Relaxed structures from a DFT study of the reaction Si-CH3 + HBr → Si-Br + CH4 of one molecule with one Si-CH3 bond in hydrogenated amorphous silicon carbonitride (SiCN:H) with 39% H (modelled as Si36N22C28H54)

They can include metastable forms, forms that only their symmetry keeps from distorting, and reference structures, such as a clean host or a free molecule. Many lattices were held, and may come from another functional. Learned potentials proposed many of the starting structures, and made any amorphous part.

A cell of the film after the reaction, with the volatile product taken out (1 Br, 27 C, 51 H, 22 N and 36 Si atoms), relaxed in r2SCAN+rVV10:
137
Lattice="11.2505 -0.0813 -0.3651 -0.0861 11.3931 0.3412 -0.3669 0.3356 11.7494" pbc="T T T"
Si 7.551 0.141 -0.159
H 9.364 2.777 -0.02
C 9.634 3.842 0.005
Si 11.067 8.01 0.087
H 0.257 5.856 0.262
Si 4.099 6.295 0.319
Si 2.628 8.674 0.333
Si 5.545 8.958 0.364
H 9.399 9.607 0.471
N 9.572 8.621 0.644
N 1.087 9.242 0.837
Si 8.258 7.501 0.906
H 9.735 4.14 1.049
N 2.715 7.087 1.011
N 0.079 6.451 1.07
H 6.136 5.143 1.209
N 4.043 9.375 1.168
C 6.709 8.327 1.647
C 7.42 0.062 1.675
C 5.285 5.657 1.67
H 6.563 0.689 1.954
H 9.77 6.207 2.004
H 8.309 0.552 2.088
Si 1.441 6.669 2.109
H 4.715 4.897 2.224
N 8.838 6.554 2.249
Si 1.014 9.52 2.528
H 9.375 9.412 2.709
Si 5.841 7.042 2.824
Si 7.106 9.771 2.839
H 0.033 10.595 2.763
H 11.062 4.602 2.941
Si 4.024 9.231 2.946
N 0.631 7.928 3.087
H 2.234 1.045 3.217
N 2.209 5.636 3.231
H 4.267 2.945 3.358
N 2.494 9.866 3.369
H 9.48 4.131 3.542
H 9.868 1.049 3.554
H 1.828 4.771 3.609
N 4.298 7.571 3.553
C 8.732 9.251 3.594
C 10.547 4.173 3.801
Si 8.701 7.361 3.807
C 5.484 10.069 3.779
H 10.895 3.146 3.925
H 5.35 11.152 3.886
N 7.023 6.976 4.125
C 2.017 0.867 4.275
H 5.412 2.021 4.361
C 4.55 2.701 4.39
Si 3.148 6.549 4.403
C 9.509 0.636 4.503
H 1.006 1.249 4.455
H 8.456 0.924 4.62
H 6.149 4.9 4.559
Si 0.431 7.964 4.798
H 5.488 9.639 4.787
Si 9.649 10.169 4.91
Si 1.921 10.464 4.907
H 6.662 6.876 5.068
C 10.128 6.964 5.077
H 10.07 1.124 5.31
Si 3.105 1.947 5.274
Si 5.072 4.245 5.316
C 0.208 9.799 5.3
Si 10.616 5.173 5.375
N 2.016 7.461 5.37
N 2.005 3.234 5.534
N 3.731 5.364 5.545
H 1.092 2.872 5.803
H 8.366 4.527 6.062
C 9.363 4.449 6.518
Si 2.404 4.595 6.472
H 8.026 9.254 6.524
C 9.108 9.466 6.566
C 2.554 9.977 6.601
H 6.514 2.938 6.743
H 9.575 3.381 6.685
N 0.845 5.251 6.676
H 5.147 10.696 6.733
N 3.663 1.343 6.844
Si 10.009 7.815 6.806
C 5.693 3.639 6.977
Si 2.233 8.074 6.967
H 6.871 6.03 7.06
Si 0.745 9.981 7.12
H 0.771 5.954 7.417
Si 3.843 10.994 7.394
H 9.029 0.541 7.556
H 4.374 7.445 7.62
Si 4.328 2.678 7.825
C 0.543 8.216 7.778
H 6.5 8.294 7.918
C 3.125 4.125 8.126
Si 6.457 4.98 8.051
N 9.147 6.989 8.109
Si 9.434 10.532 8.059
Si 9.36 5.244 8.196
C 3.433 7.416 8.189
H 6.532 11.109 8.389
H 2.259 3.763 8.705
C 0.051 10.666 8.713
N 6.147 8.526 8.847
H 6.209 1.763 8.932
H 10.652 4.939 8.885
H 8.1 3.406 9.073
C 7.933 4.494 9.09
Si 3.699 5.677 9.056
N 3.964 10.456 9.058
H 0.376 11.619 9.144
N 5.437 5.784 9.197
C 5.164 1.859 9.259
Si 6.754 10.064 9.419
Si 3.628 8.736 9.548
Si 0.572 8.956 9.497
C 8.555 9.72 9.477
Si 8.99 7.889 9.628
Si 6.043 7.218 10.004
H 5.175 2.542 10.117
N 10.655 8.109 10.149
Si 4.505 11.611 10.225
N 2.096 8.945 10.347
H 9.048 10.182 10.332
H 1.977 5.427 10.845
C 3.075 5.408 10.807
Si 7.872 5.059 10.873
C 7.756 6.975 10.869
H 3.372 4.368 11.015
C 4.641 7.937 10.978
C 5.927 10.69 11.046
Br 2.848 0.995 11.14
H 7.001 1.878 11.146
H 10.237 4.272 11.259
H 6.639 4.539 11.52
H 8.514 11.583 11.558

A cell of the film after the reaction, with the volatile product taken out (1 Br, 27 C, 51 H, 22 N and 36 Si atoms), relaxed in r2SCAN+rVV10:
137
Lattice="11.2505 -0.0813 -0.3651 -0.0861 11.3931 0.3412 -0.3669 0.3356 11.7494" pbc="T T T"
Si 7.541 0.123 -0.092
H 9.359 2.752 0.043
C 9.624 3.817 0.079
Si 11.062 7.986 0.159
H 0.252 5.831 0.333
Si 4.095 6.271 0.389
Si 2.624 8.649 0.403
Si 5.54 8.934 0.434
H 9.393 9.583 0.537
N 9.567 8.598 0.716
N 1.083 9.218 0.908
Si 8.254 7.477 0.977
H 9.718 4.107 1.126
N 0.074 6.427 1.141
N 2.71 7.062 1.081
N 4.038 9.351 1.237
H 6.133 5.121 1.28
C 7.446 0.033 1.745
C 5.28 5.635 1.741
C 6.705 8.303 1.717
H 8.361 0.493 2.136
H 6.618 0.686 2.05
H 9.764 6.179 2.075
Si 1.438 6.644 2.18
H 4.711 4.874 2.294
N 8.833 6.529 2.32
Si 1.01 9.496 2.599
H 9.372 9.383 2.782
H 0.028 10.57 2.833
Si 5.837 7.02 2.895
Si 7.107 9.747 2.907
H 11.065 4.57 3.016
Si 4.021 9.21 3.015
N 0.627 7.904 3.157
H 2.199 1.03 3.293
N 2.207 5.612 3.301
H 4.263 2.919 3.426
N 2.49 9.845 3.439
H 9.866 1.025 3.63
H 9.477 4.113 3.612
N 4.295 7.55 3.626
H 1.828 4.746 3.679
C 8.728 9.221 3.666
C 5.481 10.053 3.839
C 10.543 4.146 3.875
Si 8.697 7.334 3.879
H 5.347 11.137 3.939
H 10.881 3.116 4.001
N 7.018 6.949 4.196
C 2.003 0.843 4.354
H 5.407 1.995 4.43
C 4.544 2.675 4.459
Si 3.145 6.526 4.474
C 9.501 0.608 4.575
H 0.993 1.218 4.555
H 6.145 4.871 4.625
H 8.448 0.894 4.687
Si 0.426 7.938 4.869
H 5.488 9.631 4.852
Si 9.645 10.142 4.981
Si 1.915 10.44 4.978
H 6.654 6.858 5.139
C 10.124 6.937 5.148
Si 3.099 1.923 5.343
H 10.056 1.095 5.388
Si 5.068 4.22 5.384
Si 10.613 5.147 5.449
N 2.012 7.436 5.441
C 0.203 9.772 5.37
N 2.002 3.213 5.601
N 3.729 5.341 5.614
H 1.088 2.853 5.869
H 8.363 4.501 6.135
Si 2.402 4.572 6.541
C 9.361 4.423 6.592
H 8.021 9.228 6.596
C 9.104 9.439 6.637
N 0.842 5.225 6.749
C 2.549 9.952 6.672
H 6.511 2.913 6.813
H 9.572 3.355 6.758
H 5.142 10.673 6.802
N 3.658 1.319 6.913
Si 10.005 7.789 6.878
C 5.689 3.614 7.046
Si 2.228 8.049 7.038
H 6.869 6.004 7.13
Si 0.74 9.955 7.191
H 0.767 5.927 7.492
Si 3.838 10.97 7.463
H 9.024 0.515 7.627
H 4.369 7.421 7.686
C 0.538 8.19 7.849
Si 4.324 2.654 7.894
H 6.495 8.273 7.989
Si 6.454 4.955 8.12
Si 9.429 10.506 8.13
C 3.122 4.101 8.195
N 9.143 6.963 8.181
Si 9.355 5.218 8.269
C 3.429 7.392 8.258
H 6.528 11.086 8.461
H 2.255 3.74 8.774
C 0.046 10.641 8.784
N 6.142 8.504 8.918
H 6.203 1.738 9.002
H 10.647 4.914 8.96
H 8.094 3.381 9.146
Si 3.696 5.653 9.126
N 3.959 10.432 9.128
C 7.928 4.469 9.162
H 0.371 11.594 9.214
C 5.159 1.836 9.327
N 5.434 5.761 9.265
C 8.551 9.696 9.548
Si 6.749 10.041 9.491
Si 3.624 8.712 9.617
Si 0.567 8.932 9.568
Si 8.986 7.864 9.7
Si 6.039 7.195 10.073
H 5.169 2.519 10.185
N 10.651 8.085 10.221
Si 4.498 11.587 10.295
N 2.092 8.921 10.417
H 9.046 10.157 10.402
Si 7.865 5.036 10.945
H 1.974 5.403 10.914
C 3.072 5.384 10.877
C 7.751 6.951 10.94
C 4.637 7.913 11.048
H 3.369 4.344 11.085
C 5.92 10.668 11.117
Br 2.84 0.969 11.208
H 6.969 1.862 11.232
H 10.23 4.254 11.34
H 6.63 4.517 11.59
H 8.501 11.581 11.6

A cell of the film after the gas was taken out (28 C, 54 H, 22 N and 36 Si atoms), relaxed in r2SCAN+rVV10:
140
Lattice="11.2505 -0.0813 -0.3651 -0.0861 11.3931 0.3412 -0.3669 0.3356 11.7494" pbc="T T T"
Si 7.007 0.362 -0.091
H 9.195 2.782 0.037
C 9.472 3.845 0.052
Si 10.942 8.007 0.112
H 3.535 0.83 0.186
H 5.982 1.371 0.29
H 0.135 5.852 0.286
Si 3.985 6.291 0.329
Si 2.502 8.649 0.341
Si 5.403 8.966 0.361
H 9.234 9.567 0.432
N 9.446 8.607 0.68
Si 8.128 7.478 0.92
N 0.969 9.239 0.853
N 2.596 7.071 1.022
H 9.566 4.155 1.093
N -0.039 6.449 1.094
N 3.893 9.394 1.155
H 6.012 5.149 1.266
C 6.588 8.317 1.635
C 5.153 5.673 1.702
H 8.819 11.128 1.692
C 7.74 11.274 1.833
H 9.635 6.183 2.032
Si 1.328 6.667 2.131
H 7.735 0.745 2.163
H 4.574 4.923 2.26
N 8.704 6.537 2.273
Si 0.904 9.523 2.545
Si 5.719 7.069 2.841
H 9.303 9.32 2.785
Si 7.08 9.769 2.754
H -0.088 10.591 2.774
Si 3.921 9.289 2.929
H 10.984 4.563 2.992
N 0.522 7.933 3.104
H 1.996 1.09 3.252
N 2.117 5.655 3.254
H 4.151 2.956 3.364
N 2.381 9.902 3.378
H 5.26 11.333 3.37
H 9.668 1.017 3.54
H 9.371 4.162 3.566
H 1.761 4.784 3.644
N 4.196 7.645 3.584
C 8.616 9.191 3.641
C 5.414 10.259 3.556
C 10.434 4.162 3.845
Si 8.569 7.325 3.844
H 10.733 3.12 3.979
N 6.888 6.954 4.146
C 1.851 0.882 4.317
H 5.289 2.019 4.362
C 4.429 2.701 4.396
Si 3.049 6.586 4.421
C 9.338 0.611 4.502
H 8.28 0.874 4.637
H 0.849 1.247 4.571
H 6.06 4.871 4.572
H 5.444 10.13 4.648
Si 0.306 7.962 4.817
Si 9.512 10.15 4.936
Si 1.785 10.475 4.919
H 6.505 6.917 5.086
C 10.009 6.949 5.106
H 9.898 1.122 5.296
Si 2.981 1.956 5.28
Si 4.968 4.242 5.326
C 0.075 9.796 5.315
Si 10.511 5.168 5.416
N 1.896 7.469 5.386
N 1.904 3.266 5.524
N 3.642 5.39 5.551
H 0.983 2.922 5.783
H 8.271 4.509 6.111
Si 2.31 4.617 6.474
C 9.268 4.45 6.57
H 7.897 9.248 6.554
C 8.978 9.464 6.602
C 2.422 9.983 6.603
N 0.746 5.256 6.703
H 5.018 10.697 6.715
N 3.537 1.346 6.846
H 6.404 2.933 6.76
H 9.488 3.387 6.756
Si 9.883 7.816 6.833
C 5.58 3.631 6.994
Si 2.108 8.083 6.981
H 6.772 6.016 7.06
Si 0.617 9.985 7.135
Si 3.718 10.992 7.393
H 0.669 5.949 7.453
H 8.908 0.554 7.558
H 4.25 7.456 7.625
Si 4.211 2.671 7.835
C 0.417 8.22 7.796
H 6.38 8.36 7.946
C 3.019 4.133 8.127
Si 6.345 4.98 8.059
N 9.014 7.008 8.143
Si 9.298 10.544 8.087
Si 9.24 5.264 8.239
C 3.31 7.42 8.196
H 6.394 11.155 8.436
H 2.136 3.788 8.692
C -0.08 10.669 8.732
H 10.53 4.974 8.943
N 6.035 8.568 8.883
H 6.029 1.752 9.019
N 3.801 10.444 9.04
H 7.985 3.41 9.092
C 7.811 4.496 9.113
Si 3.589 5.684 9.059
N 5.325 5.805 9.191
H 0.244 11.625 9.156
C 4.973 1.845 9.298
Si 3.496 8.743 9.548
Si 0.441 8.956 9.513
C 8.418 9.773 9.537
Si 6.606 10.122 9.479
Si 8.851 7.918 9.662
Si 5.92 7.238 10.01
H 4.942 2.545 10.144
N 10.52 8.125 10.173
Si 4.227 11.606 10.271
H 2.436 1.66 10.399
N 1.963 8.932 10.36
H 8.934 10.255 10.374
H 7.618 1.373 10.753
C 2.976 5.397 10.815
Si 7.729 5.064 10.891
H 1.878 5.389 10.859
C 7.626 6.979 10.884
C 2.853 0.804 10.95
H 3.303 4.365 11.016
C 4.509 7.935 10.985
C 5.71 10.708 11.063
H 10.081 4.263 11.313
H 1.955 11.485 11.437
H 6.484 4.555 11.526

A cell of the film with the gas or its products, at a minimum along the reaction's path (1 Br, 28 C, 55 H, 22 N and 36 Si atoms), relaxed in r2SCAN+rVV10:
142
Lattice="11.2074 -0.1609 0 -0.1613 11.5685 -0.4409 -0.002 -0.445 11.0987" pbc="T T T"
C 5.528 8.317 -0.284
C 0.983 7.942 -0.222
Si 3.688 2.12 -0.036
N 8.118 6.824 0.089
H 0.079 8.496 0.072
N 3.294 3.809 0.219
N 6.526 10.896 0.164
C 5.568 2.351 0.319
Si 4.628 6.838 0.391
Si 7.432 5.317 0.591
N 5.677 5.441 0.695
H 1.506 7.6 0.665
H 10.057 10.616 0.693
H 6.352 0.262 0.786
H 8.545 7.351 0.847
N 9.05 10.522 0.795
Si 2.858 10.996 0.829
Si 5.8 9.611 0.977
Si 4.842 3.964 1.057
H 5.798 1.759 1.209
N 3.164 1.164 1.316
H 0.625 11.133 1.412
N 4.308 10.216 1.647
H 2.997 8.076 1.729
C 3.66 7.232 1.915
H 0.258 2.074 2.011
N 7.062 9.072 2.026
C 1.437 10.659 1.968
Br 8.343 1.812 2.068
H 1.199 9.593 2.08
H 3.05 6.354 2.156
H 7.934 3.16 2.323
C 8.062 5.195 2.372
Si 8.562 9.846 2.354
H 0.529 4.651 2.541
H 9.094 4.848 2.495
H 6.855 8.274 2.623
H 10.471 11.202 2.582
H 8.03 6.231 2.742
H 9.554 8.775 2.662
C 4.24 3.6 2.761
H 4.267 7.487 2.781
Si 3.478 1.892 2.925
H 3.505 4.378 3
H 7.408 4.652 3.071
H 5.765 1.238 3.307
Si 4.492 10.71 3.318
Si 0.446 2.47 3.431
N 0.453 4.194 3.444
H 5.008 3.64 3.535
H 1.319 7.161 3.714
Si 1.615 11.344 3.713
C 4.814 0.95 3.775
H 5.799 7.439 3.829
N 8.52 10.814 3.909
C 2.015 1.698 4.101
H 3.913 6.081 4.133
N 3.01 10.488 4.235
H 9.498 2.191 4.34
N 5.844 10.067 4.279
Si 10.257 -0.031 4.396
N 10.38 1.705 4.488
H 7.2 1.898 4.677
C 1.372 6.786 4.747
N 0.265 11.063 4.824
H 5.204 4.665 4.921
Si 0.572 5.088 4.916
Si 5.757 8.444 4.93
H 9.441 5.722 4.987
Si 7.149 11.066 5.002
Si 3.189 6.76 5.206
H 8.209 8.183 5.281
H 0.809 7.504 5.359
Si 5.031 1.263 5.595
C 6.891 1.349 5.576
C 10.085 5.145 5.663
Si 2.251 2.504 5.843
H 9.618 4.168 5.826
C 4.061 8.354 5.755
N 1.583 4.124 5.943
C 7.341 7.936 5.909
Si 3.435 10.153 5.87
H 7.285 6.843 6.009
H 7.349 4.566 6.069
Si 4.917 4.359 6.342
C 4.063 2.631 6.431
H 9.577 1.942 6.609
H 10.108 5.666 6.627
N 4.708 -0.105 6.7
H 0.21 2.124 6.849
C 3.71 5.783 6.824
C 6.742 4.139 6.878
C 7.314 10.645 6.887
Si 0.774 -0.164 6.97
C 1.16 1.641 7.115
Si 7.257 2.332 7.119
C 2.093 10.394 7.14
H 1.656 9.403 7.29
Si 2.094 4.992 7.362
Si 4.215 7.485 7.381
H 10.159 9.696 7.411
C 9.003 1.872 7.538
Si 7.208 8.858 7.528
H 1.13 6.106 7.604
C 10.356 10.759 7.616
H 6.996 4.708 7.78
Si 5.878 -0.177 7.998
N 5.69 8.128 8.014
Si 8.86 0.106 8.196
Si 4.471 2.262 8.265
H 9.51 2.464 8.31
C 6.175 1.591 8.459
H 10.792 10.767 8.632
H 0.716 8.769 8.705
Si 2.974 11.009 8.749
Si 1.59 2.241 8.803
N 2.044 3.941 8.755
N 3.281 8.099 8.757
N 4.658 3.843 8.946
C 4.784 10.583 8.959
H 6.91 6.206 9.088
H 9.138 8.527 9.188
C 3.139 1.304 9.327
H 5.575 4.083 9.311
Si 4.812 8.777 9.348
C 8.068 8.783 9.275
H 8.01 4.064 9.499
H 3.296 6.597 9.63
Si 1.845 8.592 9.645
H 0.472 2.047 9.772
Si 3.297 4.307 9.893
C 8.392 0.411 10.024
Si 6.996 1.837 10.15
Si 7.191 7.297 10.054
H 5.17 -0.377 10.278
H 0.645 6.609 10.327
N 2.393 10.148 10.262
H 9.301 0.88 10.441
C 7.929 3.507 10.446
N 3.438 5.898 10.363
Si 8.029 10.334 10.477
H 8.978 3.261 10.68

A cell of the film with the gas or its products, at a minimum along the reaction's path (1 Br, 28 C, 55 H, 22 N and 36 Si atoms), relaxed in r2SCAN+rVV10:
142
Lattice="11.2074 -0.1609 0 -0.1613 11.5685 -0.4409 -0.002 -0.445 11.0987" pbc="T T T"
C 5.492 8.224 -0.289
C 0.947 7.845 -0.234
Si 3.661 2.009 -0.068
H 0.051 8.409 0.067
N 6.425 10.841 0.111
N 3.261 3.694 0.19
N 8.05 6.677 0.181
C 5.556 2.266 0.282
Si 7.325 5.129 0.383
Si 4.581 6.742 0.366
N 5.625 5.33 0.648
H 1.478 7.505 0.65
N 8.963 10.669 0.749
H 9.949 10.892 0.656
H 6.247 0.199 0.765
Si 2.805 10.892 0.8
Si 4.801 3.85 1.037
H 8.397 7.142 1.015
Si 5.757 9.542 0.951
H 5.853 1.707 1.179
N 3.125 1.058 1.279
H 0.55 10.949 1.368
N 4.252 10.107 1.625
H 2.975 7.966 1.735
H 0.198 2.111 1.936
C 3.625 7.107 1.899
C 1.386 10.542 1.939
N 7.074 9.053 1.96
H 3.002 6.236 2.13
H 1.2 9.469 2.081
Br 8.047 4.032 2.26
H 10.159 6.802 2.331
Si 8.541 9.91 2.27
H 9.63 8.956 2.494
H 10.431 11.141 2.546
H 0.177 4.657 2.624
H 6.905 8.264 2.582
C 4.193 3.495 2.732
H 4.245 7.338 2.762
Si 3.414 1.798 2.888
H 3.456 4.272 2.968
H 8.577 6.966 3.147
H 5.688 1.141 3.266
C 9.635 6.743 3.289
Si 4.424 10.606 3.293
Si 0.382 2.445 3.375
H 4.969 3.531 3.496
N 0.438 4.162 3.471
C 4.741 0.845 3.741
H 9.7 5.734 3.679
Si 1.54 11.263 3.673
H 1.217 7.089 3.798
H 5.779 7.345 3.802
N 8.451 10.791 3.861
H 10.069 7.463 3.981
C 1.933 1.621 4.051
H 3.805 5.98 4.113
H 9.377 2.139 4.169
N 5.791 9.967 4.239
N 2.934 10.397 4.206
Si 10.187 -0.067 4.344
N 10.262 1.665 4.352
H 7.126 1.797 4.62
C 1.298 6.71 4.827
N 0.181 11.016 4.789
H 5.103 4.573 4.864
Si 5.715 8.348 4.905
Si 0.515 4.998 4.979
Si 7.089 10.98 4.963
Si 3.127 6.664 5.21
H 8.162 8.123 5.272
H 9.313 4.364 5.37
C 6.82 1.255 5.525
H 0.767 7.428 5.465
Si 4.965 1.161 5.555
C 4.017 8.258 5.736
Si 2.199 2.405 5.807
Si 3.368 10.05 5.837
N 1.582 4.027 5.926
C 10.086 4.922 5.908
C 7.301 7.85 5.896
H 7.257 4.443 5.958
H 7.262 6.754 5.968
H 9.714 5.942 6.054
Si 4.849 4.258 6.284
C 4.004 2.526 6.39
H 9.497 1.849 6.516
N 4.646 -0.211 6.654
H 0.154 2.041 6.827
C 6.674 4.044 6.8
C 3.675 5.686 6.812
Si 0.707 -0.249 6.94
H 10.185 4.459 6.896
C 7.262 10.547 6.857
C 1.104 1.552 7.086
Si 7.193 2.241 7.057
C 2.025 10.296 7.105
H 1.584 9.307 7.259
Si 2.068 4.889 7.353
Si 4.181 7.385 7.364
H 10.094 9.612 7.388
C 8.944 1.778 7.458
Si 7.164 8.757 7.523
H 1.09 5.992 7.589
C 10.294 10.675 7.593
H 6.939 4.658 7.667
Si 5.815 -0.285 7.948
N 5.657 8.011 8.006
Si 8.801 0.029 8.152
Si 4.409 2.16 8.218
H 9.467 2.373 8.216
C 6.105 1.483 8.387
H 10.731 10.682 8.608
N 2.001 3.838 8.742
N 3.242 7.997 8.739
H 0.673 8.652 8.679
Si 2.917 10.903 8.714
Si 1.544 2.14 8.779
N 4.61 3.732 8.912
C 4.727 10.476 8.912
H 6.945 6.129 9.126
H 5.536 3.981 9.241
H 7.869 3.958 9.212
H 9.101 8.502 9.208
C 3.094 1.198 9.294
Si 4.774 8.674 9.328
C 8.023 8.718 9.298
H 3.249 6.491 9.601
Si 1.802 8.486 9.621
H 0.423 1.942 9.745
Si 3.261 4.199 9.872
C 8.321 0.372 9.973
Si 6.924 1.754 10.05
Si 7.179 7.218 10.112
H 5.116 -0.475 10.223
C 7.833 3.442 10.179
N 2.343 10.047 10.232
N 3.401 5.794 10.334
H 0.598 6.51 10.324
H 9.222 0.832 10.417
H 8.89 3.239 10.414
Si 7.942 10.326 10.445

A cell of the film after the reaction, with the volatile product taken out (1 Br, 27 C, 51 H, 22 N and 36 Si atoms), relaxed in r2SCAN+rVV10:
137
Lattice="11.2074 -0.1609 0 -0.1613 11.5685 -0.4409 -0.002 -0.445 11.0987" pbc="T T T"
C 5.487 8.242 -0.29
C 0.96 7.866 -0.212
Si 3.68 2.033 -0.056
N 8.073 6.719 0.145
H 0.048 8.409 0.078
N 3.291 3.718 0.191
N 6.479 10.847 0.201
C 5.581 2.277 0.307
Si 7.365 5.179 0.42
Si 4.592 6.754 0.366
N 5.654 5.349 0.647
H 6.223 0.192 0.715
H 1.492 7.549 0.679
H 10.009 10.521 0.665
N 9.002 10.446 0.778
Si 2.807 10.924 0.811
Si 4.827 3.873 1.041
H 8.474 7.185 0.956
Si 5.743 9.539 0.974
H 5.864 1.712 1.205
N 3.148 1.087 1.292
H 0.588 11.179 1.39
N 4.236 10.121 1.632
H 2.996 7.971 1.76
H 0.314 2.106 1.866
C 3.641 7.105 1.905
C 1.367 10.643 1.94
N 7.006 8.985 2.002
H 1.065 9.591 2.027
H 3.015 6.234 2.125
Si 8.515 9.754 2.33
Br 8.183 4.442 2.418
H 6.841 8.14 2.546
H 0.063 4.607 2.609
H 9.454 8.637 2.639
H 10.387 10.789 2.59
C 4.229 3.517 2.742
H 4.27 7.316 2.768
Si 3.44 1.822 2.901
H 3.502 4.299 2.99
H 5.705 1.137 3.284
Si 0.416 2.415 3.318
Si 4.423 10.618 3.303
N 0.461 4.134 3.417
H 5.016 3.547 3.496
H 1.225 7.109 3.745
Si 1.558 11.296 3.695
C 4.753 0.855 3.754
H 5.748 7.336 3.826
H 9.363 1.964 3.869
N 8.435 10.716 3.884
C 1.955 1.646 4.066
H 3.814 5.995 4.124
N 10.248 1.546 4.162
N 2.937 10.414 4.22
Si 10.183 -0.178 4.313
N 5.772 9.973 4.261
H 7.14 1.802 4.641
C 1.292 6.721 4.772
N 0.198 11.03 4.801
H 5.114 4.597 4.89
Si 0.511 5.008 4.904
Si 5.7 8.35 4.914
H 9.384 5.66 4.988
Si 7.081 10.97 4.98
Si 3.112 6.684 5.204
H 8.151 8.098 5.264
H 0.731 7.422 5.405
C 6.828 1.254 5.54
Si 4.971 1.174 5.569
C 10.014 5.035 5.632
H 9.539 4.051 5.713
C 4.001 8.273 5.745
Si 2.192 2.435 5.816
N 1.526 4.049 5.931
C 7.287 7.848 5.898
Si 3.372 10.068 5.852
H 7.277 4.458 5.991
H 7.232 6.755 5.989
Si 4.854 4.278 6.308
C 4.004 2.545 6.4
H 9.492 1.795 6.513
H 10.026 5.488 6.63
N 4.65 -0.192 6.679
C 6.685 4.05 6.822
C 3.651 5.702 6.813
H 0.153 2.06 6.853
C 7.261 10.552 6.873
Si 0.712 -0.231 6.951
C 1.106 1.57 7.097
Si 7.204 2.243 7.071
C 2.032 10.319 7.123
H 1.59 9.331 7.278
Si 2.038 4.913 7.353
Si 4.162 7.4 7.368
H 10.11 9.614 7.385
C 8.954 1.766 7.468
Si 7.157 8.762 7.521
H 1.07 6.018 7.608
C 10.303 10.675 7.602
H 6.951 4.643 7.704
Si 5.824 -0.271 7.971
N 5.644 8.024 8.004
Si 8.807 0.018 8.179
Si 4.423 2.175 8.229
H 9.502 2.374 8.198
C 6.124 1.498 8.415
H 10.742 10.673 8.616
N 2.006 3.855 8.743
N 3.234 8.02 8.748
H 0.667 8.676 8.7
Si 2.926 10.924 8.731
Si 1.554 2.157 8.79
N 4.622 3.756 8.905
C 4.74 10.491 8.941
H 6.909 6.128 9.131
H 9.092 8.483 9.194
C 3.109 1.219 9.308
H 7.971 3.945 9.306
H 5.543 3.997 9.254
Si 4.771 8.684 9.333
C 8.017 8.716 9.283
H 3.254 6.512 9.608
Si 1.8 8.512 9.638
H 0.437 1.954 9.758
Si 3.271 4.219 9.868
C 8.342 0.347 10.018
Si 6.952 1.753 10.086
Si 7.168 7.232 10.095
N 2.343 10.073 10.245
H 5.125 -0.46 10.254
C 7.885 3.427 10.272
N 3.412 5.81 10.335
H 9.249 0.814 10.444
H 0.636 6.516 10.356
H 8.929 3.2 10.541
Si 7.971 10.281 10.49
